Relaxed structures from a DFT study of the fcc Cu(111) / 6.8 O atoms per nm² / hcp Ru(0001) junction

They can include metastable forms and reference structures, such as a clean host or a free molecule. Learned potentials proposed many of the starting structures, and made any amorphous part.

The stack (Cu64O5Ru59), relaxed in r2SCAN under constraints:
128
Lattice="9.2423 0 0 -4.6212 8.0041 0 0 0 33" pbc="T T F"
Cu 5.332 0.205 6.5
Cu 2.844 0.821 6.5
Cu 0.355 1.437 6.5
Cu 7.109 2.052 6.5
Cu 4.621 2.668 6.5
Cu 2.133 3.284 6.5
Cu -0.355 3.899 6.5
Cu 6.399 4.515 6.5
Cu 3.91 5.131 6.5
Cu 1.422 5.747 6.5
Cu -1.066 6.362 6.5
Cu -3.555 6.978 6.5
Cu 3.199 7.594 6.5
Cu 1.422 0.41 8.544
Cu 8.176 1.026 8.544
Cu 5.688 1.642 8.544
Cu 3.199 2.258 8.544
Cu 0.711 2.873 8.544
Cu -1.777 3.489 8.544
Cu 4.977 4.105 8.544
Cu 2.488 4.72 8.544
Cu 0 5.336 8.544
Cu -2.488 5.952 8.544
Cu 4.266 6.567 8.544
Cu 1.777 7.183 8.544
Cu -0.711 7.799 8.544
Cu 6.762 0.607 10.577
Cu 4.253 1.213 10.57
Cu 1.775 1.836 10.577
Cu -0.694 2.452 10.585
Cu 6.05 3.068 10.569
Cu 3.548 3.69 10.551
Cu 1.072 4.307 10.589
Cu -1.41 4.911 10.577
Cu 5.335 5.527 10.574
Cu 2.836 6.153 10.589
Cu 0.351 6.759 10.586
Cu -2.146 7.361 10.592
Cu 4.629 7.984 10.602
Cu 5.276 0.206 12.592
Cu 2.834 0.788 12.634
Cu 0.396 1.382 12.647
Cu 7.136 2.122 12.604
Cu 4.604 2.68 12.566
Cu 2.151 3.271 12.622
Cu -0.329 3.885 12.642
Cu 6.441 4.51 12.602
Cu 3.882 5.13 12.602
Cu -1.071 6.315 12.634
Cu 1.387 5.742 12.668
Cu -3.558 6.903 12.677
Cu 3.249 7.524 12.652
O 6.734 0.674 13.84
Cu 5.056 4.2 14.495
Cu 3.253 2.234 14.601
Cu 0.682 2.835 14.604
Cu -0.662 7.605 14.595
Cu 1.467 0.217 14.71
Cu -1.694 3.527 14.713
Cu 2.428 4.757 14.654
Cu 0.032 5.267 14.845
Cu -2.448 5.896 14.834
Cu 8.376 0.961 14.93
Cu 4.271 6.529 14.853
Cu 1.805 7.108 14.95
O 6.281 2.403 15.864
O 3.997 0.976 15.95
O 3.908 3.682 15.972
O 1.782 2.369 16.149
Ru 0.84 0.993 17.148
Ru 5.553 0.99 17.135
Ru 7.821 2.369 17.148
Ru 0.868 3.775 17.146
Ru -1.385 5.072 17.139
Ru -1.454 7.651 17.135
Ru 5.523 3.745 17.154
Ru 3.204 5.086 17.17
Ru 0.9 6.317 17.18
Ru -3.69 6.415 17.157
Ru 3.225 7.654 17.174
Ru 8.593 1.039 19.246
Ru -0.64 3.699 19.231
Ru 6.291 5.043 19.243
Ru -2.945 7.729 19.244
Ru 3.979 1.057 19.293
Ru 1.692 2.369 19.303
Ru 6.273 2.367 19.288
Ru 3.974 3.681 19.296
Ru 1.681 5.022 19.251
Ru -0.653 6.375 19.258
Ru 3.982 6.379 19.281
Ru 1.666 7.706 19.25
Ru 0.893 1.04 21.419
Ru 5.519 1.03 21.427
Ru 3.206 2.369 21.413
Ru 7.825 2.373 21.425
Ru 0.892 3.702 21.411
Ru 5.521 3.709 21.426
Ru -1.406 5.039 21.411
Ru 3.215 5.039 21.419
Ru 0.901 6.368 21.416
Ru 5.529 6.376 21.417
Ru -1.409 7.706 21.413
Ru 3.212 7.704 21.421
Ru 3.976 1.035 23.561
Ru 8.597 1.035 23.561
Ru 1.665 2.369 23.561
Ru 6.286 2.369 23.561
Ru -0.645 3.703 23.561
Ru 3.976 3.703 23.561
Ru 1.665 5.037 23.561
Ru 6.286 5.037 23.561
Ru -0.645 6.371 23.561
Ru 3.976 6.371 23.561
Ru -2.956 7.705 23.561
Ru 1.665 7.705 23.561
Ru 0.895 1.035 25.707
Ru 5.516 1.035 25.707
Ru 3.206 2.369 25.707
Ru 7.827 2.369 25.707
Ru 0.895 3.703 25.707
Ru 5.516 3.703 25.707
Ru -1.416 5.037 25.707
Ru 3.206 5.037 25.707
Ru 0.895 6.371 25.707
Ru 5.516 6.371 25.707
Ru -1.416 7.705 25.707
Ru 3.206 7.705 25.707

The stack (Cu63O5Ru60), relaxed in r2SCAN under constraints:
128
Lattice="9.2423 0 0 -4.6212 8.0041 0 0 0 33" pbc="T T F"
Cu 5.332 0.205 6.5
Cu 2.844 0.821 6.5
Cu 0.355 1.437 6.5
Cu 7.109 2.052 6.5
Cu 4.621 2.668 6.5
Cu 2.133 3.284 6.5
Cu -0.355 3.899 6.5
Cu 6.399 4.515 6.5
Cu 3.91 5.131 6.5
Cu 1.422 5.747 6.5
Cu -1.066 6.362 6.5
Cu -3.555 6.978 6.5
Cu 3.199 7.594 6.5
Cu 1.422 0.41 8.544
Cu 8.176 1.026 8.544
Cu 5.688 1.642 8.544
Cu 3.199 2.258 8.544
Cu 0.711 2.873 8.544
Cu -1.777 3.489 8.544
Cu 4.977 4.105 8.544
Cu 2.488 4.72 8.544
Cu 0 5.336 8.544
Cu -2.488 5.952 8.544
Cu 4.266 6.567 8.544
Cu 1.777 7.183 8.544
Cu -0.711 7.799 8.544
Cu 4.233 1.154 10.547
Cu 6.088 3.093 10.533
Cu 3.515 3.705 10.515
Cu 6.752 0.583 10.566
Cu 1.777 1.84 10.614
Cu -0.658 2.468 10.568
Cu 1.059 4.332 10.616
Cu -1.428 4.918 10.59
Cu 5.332 5.53 10.617
Cu 2.829 6.173 10.576
Cu 0.378 6.769 10.586
Cu -2.176 7.391 10.587
Cu 9.215 -0.001 10.652
Cu 4.599 2.675 12.331
Cu 7.21 1.898 12.474
Cu -0.977 6.461 12.517
Cu 3.819 5.114 12.551
Cu 5.368 0.187 12.684
Cu 2.778 0.846 12.703
Cu 2.051 3.287 12.667
Cu -0.309 3.941 12.666
Cu 1.4 5.781 12.743
Cu -3.651 6.962 12.715
Cu 0.393 1.397 12.756
Cu 6.259 4.48 12.764
Cu 3.201 7.534 12.789
O -1.846 3.236 13.81
O -2.228 5.993 13.863
O 4.982 1.715 13.973
Cu 3.766 3.518 14.322
Cu 1.75 1.862 14.903
Cu 1.665 4.572 14.911
Cu -0.455 5.87 14.944
Cu 3.956 6.018 14.859
Cu 1.771 7.157 14.941
Cu 4.076 0.402 15.044
Cu 8.781 0.472 14.979
Cu 6.623 1.707 15.039
Cu -0.369 3.111 15.043
Cu -2.837 7.379 15.048
O 6.442 4.551 15.996
O 4.189 3.172 16.089
Ru 1.07 0.52 17.191
Ru 5.706 0.501 17.21
Ru 3.341 1.779 17.189
Ru 8.022 1.824 17.209
Ru 1.033 3.19 17.176
Ru 5.77 3.156 17.239
Ru -1.197 4.519 17.158
Ru 3.308 4.593 17.151
Ru 1.058 5.854 17.166
Ru 5.661 5.923 17.156
Ru -1.226 7.217 17.204
Ru 3.373 7.179 17.177
Ru 4.144 0.513 19.296
Ru 8.775 0.507 19.304
Ru 6.471 1.837 19.3
Ru 1.845 1.854 19.281
Ru -0.47 3.191 19.301
Ru 4.154 3.182 19.332
Ru 1.843 4.514 19.277
Ru 6.465 4.518 19.344
Ru -0.476 5.836 19.276
Ru 4.153 5.838 19.254
Ru -2.787 7.177 19.288
Ru 1.839 7.18 19.294
Ru 1.077 0.512 21.441
Ru 1.073 5.844 21.438
Ru 3.385 7.175 21.445
Ru 5.695 0.506 21.465
Ru 3.382 1.845 21.451
Ru 8.009 1.843 21.466
Ru 1.069 3.179 21.46
Ru 5.696 3.177 21.465
Ru -1.236 4.516 21.454
Ru 3.376 4.517 21.464
Ru 5.691 5.853 21.47
Ru -1.233 7.184 21.463
Ru 4.149 0.511 23.6
Ru 8.77 0.511 23.6
Ru 1.839 1.845 23.6
Ru 6.46 1.845 23.6
Ru -0.472 3.179 23.6
Ru 4.149 3.179 23.6
Ru 1.839 4.513 23.6
Ru 6.46 4.513 23.6
Ru -0.472 5.847 23.6
Ru 4.149 5.847 23.6
Ru -2.782 7.181 23.6
Ru 1.839 7.181 23.6
Ru 1.069 0.511 25.746
Ru 5.69 0.511 25.746
Ru 3.379 1.845 25.746
Ru 8 1.845 25.746
Ru 1.069 3.179 25.746
Ru 5.69 3.179 25.746
Ru -1.242 4.513 25.746
Ru 3.379 4.513 25.746
Ru 1.069 5.847 25.746
Ru 5.69 5.847 25.746
Ru -1.242 7.181 25.746
Ru 3.379 7.181 25.746

The stack (Cu64O5Ru59), relaxed in r2SCAN under constraints:
128
Lattice="9.2423 0 0 -4.6212 8.0041 0 0 0 33" pbc="T T F"
Cu 5.332 0.205 6.5
Cu 2.844 0.821 6.5
Cu 0.355 1.437 6.5
Cu 7.109 2.052 6.5
Cu 4.621 2.668 6.5
Cu 2.133 3.284 6.5
Cu -0.355 3.899 6.5
Cu 6.399 4.515 6.5
Cu 3.91 5.131 6.5
Cu 1.422 5.747 6.5
Cu -1.066 6.362 6.5
Cu -3.555 6.978 6.5
Cu 3.199 7.594 6.5
Cu 1.422 0.41 8.544
Cu 8.176 1.026 8.544
Cu 5.688 1.642 8.544
Cu 3.199 2.258 8.544
Cu 0.711 2.873 8.544
Cu -1.777 3.489 8.544
Cu 4.977 4.105 8.544
Cu 2.488 4.72 8.544
Cu 0 5.336 8.544
Cu -2.488 5.952 8.544
Cu 4.266 6.567 8.544
Cu 1.777 7.183 8.544
Cu -0.711 7.799 8.544
Cu 6.754 0.615 10.577
Cu 4.247 1.234 10.565
Cu 1.771 1.837 10.58
Cu -0.707 2.444 10.585
Cu 6.052 3.066 10.58
Cu 3.55 3.701 10.566
Cu 1.06 4.292 10.57
Cu -1.415 4.919 10.581
Cu 5.331 5.54 10.583
Cu 2.837 6.159 10.563
Cu 0.34 6.764 10.564
Cu -2.14 7.372 10.605
Cu -4.606 7.989 10.59
Cu 5.301 0.233 12.563
Cu 2.824 0.815 12.641
Cu 0.373 1.405 12.65
Cu 4.629 2.67 12.591
Cu 2.142 3.281 12.616
Cu -0.354 3.879 12.628
Cu 6.423 4.512 12.596
Cu 3.87 5.175 12.601
Cu 1.384 5.706 12.57
Cu 3.228 7.614 12.607
Cu 7.112 2.027 12.655
Cu -1.066 6.326 12.658
Cu -3.549 6.934 12.7
Cu 1.754 7.107 14.414
Cu 5.021 4.252 14.486
Cu 3.227 2.312 14.593
Cu 0.646 2.878 14.625
Cu -1.725 3.551 14.639
Cu -0.716 7.694 14.587
Cu 8.264 1.033 14.728
Cu 2.424 4.787 14.663
Cu 1.41 0.286 14.769
Cu 0 5.317 14.844
Cu 4.235 6.619 14.826
Cu -2.48 5.949 14.861
O 4.006 1.109 15.926
O 6.321 2.592 15.9
O 3.925 3.853 16.024
O 1.711 7.957 16.082
O 1.802 2.566 16.152
Ru 0.903 1.22 17.214
Ru -1.377 2.598 17.18
Ru 0.906 3.982 17.17
Ru 5.56 3.964 17.18
Ru -1.339 5.298 17.177
Ru 3.25 5.272 17.202
Ru 0.908 6.493 17.168
Ru -3.661 6.652 17.174
Ru -1.432 7.875 17.183
Ru 3.363 7.901 17.174
Ru 5.495 1.32 17.259
Ru -0.62 1.264 19.274
Ru 3.984 1.294 19.33
Ru 6.317 2.616 19.341
Ru -0.606 3.928 19.277
Ru -2.916 5.274 19.274
Ru 1.713 5.26 19.257
Ru -0.602 6.603 19.279
Ru 4.016 6.607 19.303
Ru -2.918 7.948 19.306
Ru 1.709 7.936 19.327
Ru 1.733 2.599 19.35
Ru 4.009 3.912 19.354
Ru 0.927 3.94 21.446
Ru 0.929 1.273 21.464
Ru 5.551 1.266 21.466
Ru -1.376 2.605 21.48
Ru 3.241 2.603 21.46
Ru 5.557 3.943 21.468
Ru -1.369 5.273 21.451
Ru 3.248 5.271 21.476
Ru -3.684 6.607 21.453
Ru 0.937 6.598 21.45
Ru -1.373 7.932 21.476
Ru 3.25 7.934 21.46
Ru -0.61 1.268 23.602
Ru 4.011 1.268 23.602
Ru 1.701 2.602 23.602
Ru 6.322 2.602 23.602
Ru -0.61 3.936 23.602
Ru 4.011 3.936 23.602
Ru -2.921 5.27 23.602
Ru 1.701 5.27 23.602
Ru -0.61 6.604 23.602
Ru 4.011 6.604 23.602
Ru -2.921 7.938 23.602
Ru 1.701 7.938 23.602
Ru 0.93 1.268 25.748
Ru 5.552 1.268 25.748
Ru -1.38 2.602 25.748
Ru 3.241 2.602 25.748
Ru 0.93 3.936 25.748
Ru 5.552 3.936 25.748
Ru -1.38 5.27 25.748
Ru 3.241 5.27 25.748
Ru -3.691 6.604 25.748
Ru 0.93 6.604 25.748
Ru -1.38 7.938 25.748
Ru 3.241 7.938 25.748

The stack (Cu63O5Ru59), relaxed in r2SCAN under constraints:
127
Lattice="9.2423 0 0 -4.6212 8.0041 0 0 0 33" pbc="T T F"
Cu 5.332 0.205 6.5
Cu 2.844 0.821 6.5
Cu 0.355 1.437 6.5
Cu 7.109 2.052 6.5
Cu 4.621 2.668 6.5
Cu 2.133 3.284 6.5
Cu -0.355 3.899 6.5
Cu 6.399 4.515 6.5
Cu 3.91 5.131 6.5
Cu 1.422 5.747 6.5
Cu -1.066 6.362 6.5
Cu -3.555 6.978 6.5
Cu 3.199 7.594 6.5
Cu 1.422 0.41 8.544
Cu 8.176 1.026 8.544
Cu 5.688 1.642 8.544
Cu 3.199 2.258 8.544
Cu 0.711 2.873 8.544
Cu -1.777 3.489 8.544
Cu 4.977 4.105 8.544
Cu 2.488 4.72 8.544
Cu 0 5.336 8.544
Cu -2.488 5.952 8.544
Cu 4.266 6.567 8.544
Cu 1.777 7.183 8.544
Cu -0.711 7.799 8.544
Cu 6.765 0.603 10.575
Cu 4.259 1.215 10.568
Cu 1.78 1.838 10.57
Cu -0.689 2.454 10.573
Cu 6.055 3.08 10.572
Cu 3.556 3.696 10.553
Cu 1.067 4.31 10.578
Cu -1.419 4.917 10.582
Cu 5.339 5.531 10.584
Cu 2.843 6.15 10.59
Cu 0.348 6.758 10.59
Cu -2.14 7.375 10.596
Cu -4.612 7.99 10.594
Cu 5.276 0.206 12.592
Cu 0.404 1.393 12.63
Cu 7.141 2.133 12.58
Cu 4.625 2.695 12.554
Cu 2.161 3.286 12.593
Cu -0.335 3.896 12.623
Cu 6.393 4.516 12.649
Cu 3.933 5.111 12.632
Cu 1.399 5.745 12.647
Cu -1.084 6.319 12.642
Cu 3.254 7.519 12.642
Cu 2.846 0.819 12.651
Cu -3.552 6.92 12.666
O 6.739 0.706 13.829
Cu 3.305 2.367 14.581
Cu 0.704 2.844 14.581
Cu 2.457 4.76 14.602
Cu -0.656 7.616 14.607
Cu 1.472 0.225 14.714
Cu -1.687 3.555 14.656
Cu 0.034 5.287 14.8
Cu -2.5 5.883 14.786
Cu 4.288 6.508 14.788
Cu 8.39 0.992 14.884
Cu 1.829 7.105 14.886
O 6.253 2.555 15.777
O 3.931 3.955 15.764
O 3.996 1.085 15.876
O 1.822 2.506 16.142
Ru 5.484 3.906 17.017
Ru 0.823 1.13 17.089
Ru 5.545 1.124 17.059
Ru 7.792 2.495 17.076
Ru 0.851 3.904 17.084
Ru -1.408 5.199 17.071
Ru 3.187 5.214 17.084
Ru 0.864 6.448 17.121
Ru -3.706 6.554 17.086
Ru -1.473 7.791 17.089
Ru 3.198 7.769 17.111
Ru 3.96 1.187 19.223
Ru 8.568 1.166 19.178
Ru 1.67 2.5 19.237
Ru 6.244 2.505 19.198
Ru -0.667 3.827 19.158
Ru 3.958 3.806 19.209
Ru -2.981 5.164 19.161
Ru 1.659 5.153 19.183
Ru -0.681 6.5 19.198
Ru 3.961 6.505 19.21
Ru 1.641 7.836 19.179
Ru -2.97 7.86 19.188
Ru 0.869 1.169 21.349
Ru -1.444 2.5 21.35
Ru 3.184 2.499 21.34
Ru 0.868 3.831 21.339
Ru -1.432 5.164 21.34
Ru 3.193 5.165 21.343
Ru -3.736 6.501 21.345
Ru 0.879 6.496 21.344
Ru -1.431 7.835 21.343
Ru 3.188 7.831 21.348
Ru 5.498 1.161 21.355
Ru 5.497 3.836 21.351
Ru -0.667 1.163 23.488
Ru 3.955 1.163 23.488
Ru 1.644 2.497 23.488
Ru 6.265 2.497 23.488
Ru -0.667 3.831 23.488
Ru 3.955 3.831 23.488
Ru -2.977 5.165 23.488
Ru 1.644 5.165 23.488
Ru -0.667 6.499 23.488
Ru 3.955 6.499 23.488
Ru -2.977 7.833 23.488
Ru 1.644 7.833 23.488
Ru 0.874 1.163 25.635
Ru 5.495 1.163 25.635
Ru -1.437 2.497 25.635
Ru 3.184 2.497 25.635
Ru 0.874 3.831 25.635
Ru 5.495 3.831 25.635
Ru -1.437 5.165 25.635
Ru 3.184 5.165 25.635
Ru -3.747 6.499 25.635
Ru 0.874 6.499 25.635
Ru -1.437 7.833 25.635
Ru 3.184 7.833 25.635

The stack (Cu65O5Ru59), relaxed in r2SCAN under constraints:
129
Lattice="9.2423 0 0 -4.6212 8.0041 0 0 0 33" pbc="T T F"
Cu 5.332 0.205 6.5
Cu 2.844 0.821 6.5
Cu 0.355 1.437 6.5
Cu 7.109 2.052 6.5
Cu 4.621 2.668 6.5
Cu 2.133 3.284 6.5
Cu -0.355 3.899 6.5
Cu 6.399 4.515 6.5
Cu 3.91 5.131 6.5
Cu 1.422 5.747 6.5
Cu -1.066 6.362 6.5
Cu -3.555 6.978 6.5
Cu 3.199 7.594 6.5
Cu 1.422 0.41 8.544
Cu 8.176 1.026 8.544
Cu 5.688 1.642 8.544
Cu 3.199 2.258 8.544
Cu 0.711 2.873 8.544
Cu -1.777 3.489 8.544
Cu 4.977 4.105 8.544
Cu 2.488 4.72 8.544
Cu 0 5.336 8.544
Cu -2.488 5.952 8.544
Cu 4.266 6.567 8.544
Cu 1.777 7.183 8.544
Cu -0.711 7.799 8.544
Cu -0.682 2.464 10.545
Cu 6.748 0.608 10.557
Cu 4.268 1.222 10.575
Cu 1.814 1.847 10.567
Cu 6.045 3.094 10.551
Cu 3.56 3.707 10.555
Cu 1.072 4.31 10.585
Cu -1.425 4.936 10.59
Cu 5.324 5.558 10.597
Cu 2.815 6.15 10.582
Cu 0.336 6.746 10.597
Cu -2.141 7.382 10.638
Cu 4.624 7.989 10.588
Cu 7.152 2.099 12.509
Cu 5.33 0.145 12.585
Cu 0.446 1.433 12.559
Cu 4.615 2.698 12.572
Cu 2.178 3.316 12.613
Cu -0.354 3.925 12.607
Cu 6.41 4.546 12.616
Cu 3.873 5.169 12.622
Cu 3.165 7.543 12.599
Cu 2.872 0.823 12.685
Cu 1.378 5.74 12.708
Cu -1.086 6.344 12.734
Cu -3.576 6.96 12.741
Cu 8.213 1.004 14.367
Cu 5.758 1.571 14.387
Cu 0.69 2.964 14.52
Cu 5.026 4.26 14.537
Cu 1.475 0.325 14.746
Cu 3.228 2.329 14.665
Cu -1.717 3.626 14.667
Cu 2.44 4.832 14.724
Cu -0.624 7.724 14.712
Cu 4.267 6.604 14.88
Cu 1.833 7.19 14.857
Cu 0.018 5.359 14.957
Cu -2.469 5.997 14.952
O 6.252 2.513 15.999
O 3.916 1.116 16.131
O 1.636 2.455 16.123
O 3.891 3.812 16.085
O -0.685 1.212 16.2
Ru 5.5 1.106 17.314
Ru 0.855 3.884 17.254
Ru 5.486 3.861 17.306
Ru -1.397 5.17 17.27
Ru 3.175 5.184 17.306
Ru 0.904 6.439 17.288
Ru -3.694 6.51 17.298
Ru 3.164 7.703 17.259
Ru -1.483 7.774 17.307
Ru 0.925 1.112 17.381
Ru 7.754 2.559 17.383
Ru 1.699 2.483 19.446
Ru 6.252 2.48 19.441
Ru -0.634 3.825 19.39
Ru 3.954 3.795 19.449
Ru 1.663 5.138 19.391
Ru -2.962 5.154 19.412
Ru -0.653 6.481 19.396
Ru 3.969 6.492 19.397
Ru -2.956 7.815 19.426
Ru 1.666 7.809 19.389
Ru -0.661 1.146 19.453
Ru 3.96 1.164 19.461
Ru 5.514 1.137 21.595
Ru 0.895 1.152 21.576
Ru -1.422 2.491 21.582
Ru 3.2 2.485 21.57
Ru 0.889 3.817 21.584
Ru 5.515 3.823 21.577
Ru -1.414 5.151 21.564
Ru 3.208 5.155 21.568
Ru -3.724 6.483 21.589
Ru 0.9 6.48 21.567
Ru -1.413 7.817 21.572
Ru 3.202 7.808 21.57
Ru -0.648 1.15 23.717
Ru 3.973 1.15 23.717
Ru 1.663 2.484 23.717
Ru 6.284 2.484 23.717
Ru -0.648 3.818 23.717
Ru 3.973 3.818 23.717
Ru -2.958 5.152 23.717
Ru 1.663 5.152 23.717
Ru -0.648 6.487 23.717
Ru 3.973 6.487 23.717
Ru -2.958 7.821 23.717
Ru 1.663 7.821 23.717
Ru 0.893 1.15 25.863
Ru 5.514 1.15 25.863
Ru -1.418 2.484 25.863
Ru 3.203 2.484 25.863
Ru 0.893 3.818 25.863
Ru 5.514 3.818 25.863
Ru -1.418 5.152 25.863
Ru 3.203 5.152 25.863
Ru -3.729 6.487 25.863
Ru 0.893 6.487 25.863
Ru -1.418 7.821 25.863
Ru 3.203 7.821 25.863

The stack (Cu63O5Ru59), relaxed in r2SCAN under constraints:
127
Lattice="9.2423 0 0 -4.6212 8.0041 0 0 0 33" pbc="T T F"
Cu 5.332 0.205 6.5
Cu 2.844 0.821 6.5
Cu 0.355 1.437 6.5
Cu 7.109 2.052 6.5
Cu 4.621 2.668 6.5
Cu 2.133 3.284 6.5
Cu -0.355 3.899 6.5
Cu 6.399 4.515 6.5
Cu 3.91 5.131 6.5
Cu 1.422 5.747 6.5
Cu -1.066 6.362 6.5
Cu -3.555 6.978 6.5
Cu 3.199 7.594 6.5
Cu 1.422 0.41 8.544
Cu 8.176 1.026 8.544
Cu 5.688 1.642 8.544
Cu 3.199 2.258 8.544
Cu 0.711 2.873 8.544
Cu -1.777 3.489 8.544
Cu 4.977 4.105 8.544
Cu 2.488 4.72 8.544
Cu 0 5.336 8.544
Cu -2.488 5.952 8.544
Cu 4.266 6.567 8.544
Cu 1.777 7.183 8.544
Cu -0.711 7.799 8.544
Cu 6.755 0.599 10.574
Cu 4.258 1.214 10.573
Cu 1.785 1.834 10.57
Cu -0.695 2.456 10.557
Cu 6.053 3.08 10.565
Cu 3.555 3.705 10.565
Cu 1.057 4.316 10.559
Cu -1.44 4.931 10.578
Cu 5.317 5.548 10.604
Cu 2.838 6.153 10.603
Cu 0.334 6.755 10.577
Cu -2.147 7.398 10.623
Cu 4.616 8 10.592
Cu 4.617 2.686 12.55
Cu 5.317 0.155 12.584
Cu 0.38 1.415 12.612
Cu 7.157 2.048 12.564
Cu 2.115 3.308 12.559
Cu -0.344 3.92 12.578
Cu 6.361 4.529 12.63
Cu 1.417 5.739 12.641
Cu 2.84 0.88 12.725
Cu 3.884 5.095 12.688
Cu -1.106 6.366 12.661
Cu -3.574 6.965 12.695
Cu 3.214 7.564 12.656
Cu 5.719 1.593 14.427
Cu -1.693 3.562 14.544
Cu 0.663 2.846 14.56
Cu 3.317 2.974 14.618
Cu 8.261 1.009 14.712
Cu -0.088 5.35 14.682
Cu 1.851 7.281 14.683
Cu -0.676 7.732 14.698
Cu 1.397 0.316 14.795
Cu -2.516 5.98 14.783
Cu 4.259 6.521 14.77
O 4.072 4.537 15.629
O 3.955 1.441 15.842
O 6.205 2.913 15.849
O 1.606 5.568 15.813
O 1.824 2.883 16.079
Ru 3.115 0.172 17.13
Ru 7.789 0.179 17.119
Ru 0.823 1.521 17.107
Ru 5.471 1.489 17.142
Ru -1.46 2.86 17.12
Ru 0.799 4.203 17.12
Ru 5.436 4.299 17.063
Ru -1.482 5.574 17.127
Ru 3.195 5.573 17.079
Ru -3.75 6.928 17.126
Ru 0.813 6.887 17.133
Ru 1.605 0.231 19.217
Ru 6.224 0.196 19.21
Ru -0.707 1.542 19.213
Ru 6.211 2.879 19.248
Ru -0.715 4.196 19.199
Ru 3.907 4.188 19.248
Ru -3.022 5.538 19.217
Ru -0.712 6.88 19.228
Ru 3.911 6.871 19.227
Ru 3.904 1.563 19.279
Ru 1.624 2.878 19.282
Ru 1.604 5.528 19.257
Ru 3.145 0.2 21.382
Ru 7.767 0.204 21.397
Ru 0.823 1.542 21.382
Ru 5.455 1.531 21.389
Ru -1.485 2.872 21.388
Ru 3.142 2.872 21.386
Ru 0.821 4.203 21.388
Ru 5.451 4.211 21.384
Ru -1.481 5.541 21.398
Ru 3.148 5.541 21.382
Ru -3.787 6.877 21.374
Ru 0.833 6.87 21.387
Ru 1.596 0.203 23.528
Ru 6.218 0.203 23.528
Ru -0.714 1.537 23.528
Ru 3.907 1.537 23.528
Ru 1.596 2.871 23.528
Ru 6.218 2.871 23.528
Ru -0.714 4.205 23.528
Ru 3.907 4.205 23.528
Ru -3.025 5.539 23.528
Ru 1.596 5.539 23.528
Ru -0.714 6.873 23.528
Ru 3.907 6.873 23.528
Ru 3.137 0.203 25.675
Ru 7.758 0.203 25.675
Ru 0.826 1.537 25.675
Ru 5.447 1.537 25.675
Ru -1.484 2.871 25.675
Ru 3.137 2.871 25.675
Ru 0.826 4.205 25.675
Ru 5.447 4.205 25.675
Ru -1.484 5.539 25.675
Ru 3.137 5.539 25.675
Ru -3.795 6.873 25.675
Ru 0.826 6.873 25.675

The stack (Cu63O5Ru60), relaxed in r2SCAN under constraints:
128
Lattice="9.2423 0 0 -4.6212 8.0041 0 0 0 33" pbc="T T F"
Cu 5.332 0.205 6.5
Cu 2.844 0.821 6.5
Cu 0.355 1.437 6.5
Cu 7.109 2.052 6.5
Cu 4.621 2.668 6.5
Cu 2.133 3.284 6.5
Cu -0.355 3.899 6.5
Cu 6.399 4.515 6.5
Cu 3.91 5.131 6.5
Cu 1.422 5.747 6.5
Cu -1.066 6.362 6.5
Cu -3.555 6.978 6.5
Cu 3.199 7.594 6.5
Cu 1.422 0.41 8.544
Cu 8.176 1.026 8.544
Cu 5.688 1.642 8.544
Cu 3.199 2.258 8.544
Cu 0.711 2.873 8.544
Cu -1.777 3.489 8.544
Cu 4.977 4.105 8.544
Cu 2.488 4.72 8.544
Cu 0 5.336 8.544
Cu -2.488 5.952 8.544
Cu 4.266 6.567 8.544
Cu 1.777 7.183 8.544
Cu -0.711 7.799 8.544
Cu 6.087 3.083 10.542
Cu 3.532 3.682 10.548
Cu 9.219 0.009 10.582
Cu 6.75 0.624 10.595
Cu 4.251 1.188 10.55
Cu 1.754 1.805 10.578
Cu -0.7 2.474 10.618
Cu 1.027 4.332 10.559
Cu -1.413 4.933 10.591
Cu 5.323 5.529 10.578
Cu 2.835 6.14 10.589
Cu 0.382 6.767 10.609
Cu -2.113 7.393 10.574
Cu 4.71 2.663 12.422
Cu 1.986 3.302 12.503
Cu -3.492 7.068 12.525
Cu 6.397 4.387 12.603
Cu 3.863 5.006 12.612
Cu -0.98 6.434 12.622
Cu 3.112 7.607 12.603
Cu 5.373 0.147 12.667
Cu 2.763 0.909 12.706
Cu 0.309 1.473 12.739
Cu 7.172 2.025 12.7
Cu -0.371 3.899 12.732
Cu 1.388 5.701 12.735
O -2.371 5.763 13.823
O 4.298 6.617 13.853
O 4.484 1.432 13.957
Cu 3.342 3.131 14.32
Cu -0.863 2.677 14.897
Cu 1.185 4.137 14.868
Cu 8.3 0.182 15.024
Cu 6.162 1.327 14.991
Cu 1.358 1.467 14.979
Cu -0.857 5.428 15.013
Cu 1.249 6.811 14.996
Cu 3.66 0.028 15.067
Cu 3.311 5.479 15.06
Cu -3.232 6.949 15.105
O 5.969 4.154 15.946
O 3.714 2.765 16.113
Ru -1.67 4.104 17.136
Ru 0.602 0.113 17.214
Ru 5.227 0.098 17.244
Ru 2.872 1.379 17.219
Ru 7.551 1.427 17.183
Ru 0.559 2.789 17.191
Ru 5.313 2.759 17.234
Ru 2.834 4.177 17.191
Ru 0.598 5.448 17.185
Ru 5.2 5.502 17.182
Ru -1.696 6.818 17.221
Ru 2.901 6.789 17.231
Ru 3.674 0.111 19.32
Ru 8.302 0.107 19.327
Ru 6 1.44 19.311
Ru 1.365 1.451 19.301
Ru -0.947 2.788 19.305
Ru 3.686 2.773 19.348
Ru 1.36 4.105 19.303
Ru 5.99 4.115 19.349
Ru -0.948 5.428 19.279
Ru 3.682 5.436 19.284
Ru -3.261 6.772 19.312
Ru 1.369 6.777 19.317
Ru 0.603 0.108 21.459
Ru 5.222 0.104 21.48
Ru 2.908 1.441 21.469
Ru 7.534 1.44 21.478
Ru 0.593 2.775 21.477
Ru 5.224 2.773 21.48
Ru -1.709 4.111 21.467
Ru 2.903 4.112 21.478
Ru 0.596 5.44 21.455
Ru 5.219 5.447 21.488
Ru -1.707 6.778 21.477
Ru 2.911 6.772 21.464
Ru 3.676 0.107 23.615
Ru 8.297 0.107 23.615
Ru 1.366 1.441 23.615
Ru 5.987 1.441 23.615
Ru -0.945 2.775 23.615
Ru 3.676 2.775 23.615
Ru 1.366 4.109 23.615
Ru 5.987 4.109 23.615
Ru -0.945 5.443 23.615
Ru 3.676 5.443 23.615
Ru -3.256 6.777 23.615
Ru 1.366 6.777 23.615
Ru 0.595 0.107 25.762
Ru 5.216 0.107 25.762
Ru 2.906 1.441 25.762
Ru 7.527 1.441 25.762
Ru 0.595 2.775 25.762
Ru 5.216 2.775 25.762
Ru -1.715 4.109 25.762
Ru 2.906 4.109 25.762
Ru 0.595 5.443 25.762
Ru 5.216 5.443 25.762
Ru -1.715 6.777 25.762
Ru 2.906 6.777 25.762
